Relaxed structures: Fd-3m YNi2(111) on R-3c Cr2O3(0001)

1 cell of YNi2(111) on 1 of Cr2O3(0001), with [1-10] along [1-210]; the film is strained by −1.6% and −1.6% in the plane and +1.3% along its normal. The learned potential PET-MAD placed the film on the substrate, for up to three pairs of terminations. DFT then relaxed up to 6 Å on each side of the interface, with the rest of the substrate held and the rest of the film rigid, and the same atoms of each slab alone.

The interface (16 Cr, 12 Ni, 24 O and 6 Y atoms), relaxed in r2SCAN+rVV10:
58
Lattice="4.943 0 0 -2.4715 4.2808 0 0 0 43.2" pbc="T T F"
Cr -0.002 2.854 7.003
O 1.537 0.067 7.163
O 4.116 1.299 7.162
O 1.758 2.915 7.161
Cr 2.471 1.427 8.071
Cr 4.942 0 8.418
O 3.24 0.105 9.418
O 0.944 1.421 9.42
O 3.231 2.754 9.419
Cr -0.001 2.854 10.271
Cr 2.471 1.427 10.848
O -0.76 1.537 11.689
O 1.521 2.854 11.689
O -0.76 4.171 11.689
Cr 0 0 12.637
Cr 0 2.854 13.011
O 3.423 0 13.96
O 0.76 1.317 13.96
O -1.711 2.964 13.96
Cr 2.471 1.427 14.908
Cr 0 0 15.282
O 1.711 0.11 16.231
O 3.992 1.427 16.231
O 1.711 2.744 16.231
Cr 0 2.854 17.179
Cr 2.471 1.427 17.553
O 0.76 1.537 18.502
O -1.521 2.854 18.502
O 0.76 4.171 18.502
Cr 0 0 19.446
Cr 0 2.854 19.817
O -0.763 1.323 20.765
O 1.708 2.958 20.765
O -0.943 4.28 20.765
Cr 2.472 1.427 21.739
Cr 0.001 0 22.053
O 3.269 0.128 23.049
O 0.95 1.387 23.047
O 3.198 2.764 23.048
Cr -0.002 2.854 23.87
Y 2.471 1.424 24.744
Ni 0 2.849 26.174
Y -2.468 4.276 26.526
Ni 2.475 0.023 28.105
Ni 1.257 2.118 28.104
Ni 3.679 2.125 28.104
Y 2.465 4.278 29.625
Ni 2.467 1.423 30.199
Y -0.006 2.851 30.672
Ni 1.243 0.712 32.242
Ni 3.699 0.713 32.242
Ni 2.471 2.837 32.242
Y 0 2.846 33.788
Ni 2.472 4.274 34.249
Y 2.472 1.419 35.117
Ni -0.001 1.425 36.222
Ni -1.232 3.556 36.224
Ni 1.231 3.555 36.221

The strained slab of Fd-3m YNi2(111) alone (12 Ni and 6 Y atoms), relaxed in r2SCAN+rVV10:
18
Lattice="4.943 0 0 -2.4715 4.2808 0 0 0 24" pbc="T T F"
Y 2.468 1.421 6.464
Ni -0.001 2.846 7.318
Y 2.474 4.272 7.847
Ni 2.467 0.019 9.308
Ni 1.25 2.124 9.305
Ni 3.682 2.123 9.307
Y 2.465 4.276 10.892
Ni 2.465 1.422 11.412
Y -0.006 2.849 11.91
Ni 1.239 0.712 13.466
Ni 3.694 0.714 13.466
Ni 2.466 2.838 13.466
Y -0.005 2.847 15.012
Ni 2.467 4.275 15.473
Y 2.467 1.42 16.341
Ni -0.006 1.426 17.446
Ni -1.237 3.557 17.448
Ni 1.226 3.556 17.445

The interface (16 Cr, 12 Ni, 24 O and 6 Y atoms), relaxed in r2SCAN+rVV10:
58
Lattice="4.943 0 0 -2.4715 4.2808 0 0 0 43.2" pbc="T T F"
Cr -0.002 2.854 6.959
O 1.537 0.067 7.118
O 4.116 1.299 7.117
O 1.758 2.915 7.117
Cr 2.471 1.427 8.026
Cr 4.942 0 8.374
O 3.24 0.105 9.374
O 0.944 1.421 9.375
O 3.231 2.754 9.374
Cr -0.001 2.854 10.226
Cr 2.471 1.427 10.804
O -0.76 1.537 11.644
O 1.521 2.854 11.644
O -0.76 4.171 11.644
Cr 0 0 12.593
Cr 0 2.854 12.967
O 3.423 0 13.915
O 0.76 1.317 13.915
O -1.711 2.964 13.915
Cr 2.471 1.427 14.864
Cr 0 0 15.238
O 1.711 0.11 16.186
O 3.992 1.427 16.186
O 1.711 2.744 16.186
Cr 0 2.854 17.134
Cr 2.471 1.427 17.509
O 0.76 1.537 18.457
O -1.521 2.854 18.457
O 0.76 4.171 18.457
Cr 0 0 19.397
Cr 0 2.854 19.773
O 1.525 0.009 20.708
O 4.173 1.317 20.708
O 1.717 2.956 20.708
Cr 2.472 1.427 21.669
Cr 0.001 0.001 22.011
O 3.252 0.083 22.974
O 0.917 1.424 22.974
O 3.246 2.776 22.976
Cr 0 2.854 23.996
Y 2.472 1.427 24.557
Ni -0.007 1.424 26.272
Ni -1.234 3.582 26.271
Ni 1.249 3.567 26.272
Y 2.475 1.433 27.739
Ni 0.003 0.005 28.315
Y 0.004 2.86 28.834
Ni 1.238 0.718 30.372
Ni 3.713 0.719 30.368
Ni 2.477 2.856 30.372
Y 0.007 2.857 31.922
Ni 2.477 1.43 32.405
Y 0.007 0.003 33.015
Ni 2.477 0.02 34.459
Ni 1.257 2.136 34.461
Ni 3.699 2.134 34.461
Y 0.009 0.006 36.242
Ni 0.005 2.863 36.307

The strained slab of Fd-3m YNi2(111) alone (12 Ni and 6 Y atoms), relaxed in r2SCAN+rVV10:
18
Lattice="4.943 0 0 -2.4715 4.2808 0 0 0 25.6" pbc="T T F"
Y 2.462 1.438 7.004
Ni 0.012 1.444 8.537
Ni -1.213 3.572 8.547
Ni 1.245 3.575 8.536
Y 2.477 1.44 10.054
Ni 0.005 0.014 10.573
Y 0.004 2.87 11.126
Ni 3.715 0.728 12.649
Ni 1.24 0.726 12.652
Ni 2.478 2.865 12.653
Y 0.009 2.865 14.202
Ni 2.479 1.439 14.686
Y 0.008 0.012 15.295
Ni 2.479 0.028 16.74
Ni 1.258 2.144 16.741
Ni 3.7 2.143 16.741
Y 0.011 0.015 18.523
Ni 0.006 2.871 18.588

The interface (16 Cr, 12 Ni, 24 O and 6 Y atoms), relaxed in r2SCAN+rVV10:
58
Lattice="4.943 0 0 -2.4715 4.2808 0 0 0 43.2" pbc="T T F"
Cr -0.002 2.854 6.978
O 1.537 0.067 7.137
O 4.116 1.299 7.136
O 1.758 2.915 7.135
Cr 2.471 1.427 8.045
Cr 4.942 0 8.393
O 3.24 0.105 9.392
O 0.944 1.421 9.394
O 3.231 2.754 9.393
Cr -0.001 2.854 10.245
Cr 2.471 1.427 10.823
O -0.76 1.537 11.663
O 1.521 2.854 11.663
O -0.76 4.171 11.663
Cr 0 0 12.611
Cr 0 2.854 12.986
O 3.423 0 13.934
O 0.76 1.317 13.934
O -1.711 2.964 13.934
Cr 2.471 1.427 14.882
Cr 0 0 15.256
O 1.711 0.11 16.205
O 3.992 1.427 16.205
O 1.711 2.744 16.205
Cr 0 2.854 17.153
Cr 2.471 1.427 17.527
O 0.76 1.537 18.476
O -1.521 2.854 18.476
O 0.76 4.171 18.476
Cr -2.471 4.28 19.415
Cr 0 2.853 19.793
O 1.541 0.01 20.735
O 4.162 1.327 20.735
O 1.711 2.936 20.734
Cr 2.471 1.424 21.761
Cr 2.47 4.277 21.973
O 3.314 0.106 23.065
O 0.908 1.349 23.065
O 3.182 2.808 23.069
Cr -0.014 2.842 24.114
Ni 2.46 4.252 24.566
Y 2.462 1.406 24.746
Ni -0.034 1.409 26.472
Ni -1.233 3.542 26.475
Ni 1.211 3.513 26.471
Y 2.453 1.394 27.957
Ni -0.015 2.821 28.535
Y 2.456 4.247 29.078
Ni 1.217 2.109 30.606
Ni 3.688 2.105 30.606
Ni -0.016 4.246 30.602
Y 2.454 4.245 32.13
Ni 2.454 1.392 32.658
Y -0.016 2.819 33.193
Ni 1.215 0.677 34.715
Ni 3.688 0.678 34.714
Ni 2.455 2.817 34.714
Y -0.012 2.824 36.251

The strained slab of Fd-3m YNi2(111) alone (12 Ni and 6 Y atoms), relaxed in r2SCAN+rVV10:
18
Lattice="4.943 0 0 -2.4715 4.2808 0 0 0 25.6" pbc="T T F"
Ni 2.452 4.246 7.004
Y 2.458 1.389 7.067
Ni -0.023 1.404 8.849
Ni 1.204 3.528 8.849
Ni -1.247 3.527 8.852
Y 2.45 1.392 10.293
Ni -0.018 2.816 10.892
Y 2.454 4.244 11.402
Ni 1.214 2.107 12.947
Ni 3.685 2.103 12.948
Ni -0.019 4.245 12.944
Y 2.451 4.243 14.472
Ni 2.451 1.39 15
Y -0.019 2.817 15.535
Ni 1.212 0.675 17.057
Ni 3.685 0.676 17.056
Ni 2.452 2.815 17.055
Y -0.015 2.822 18.593
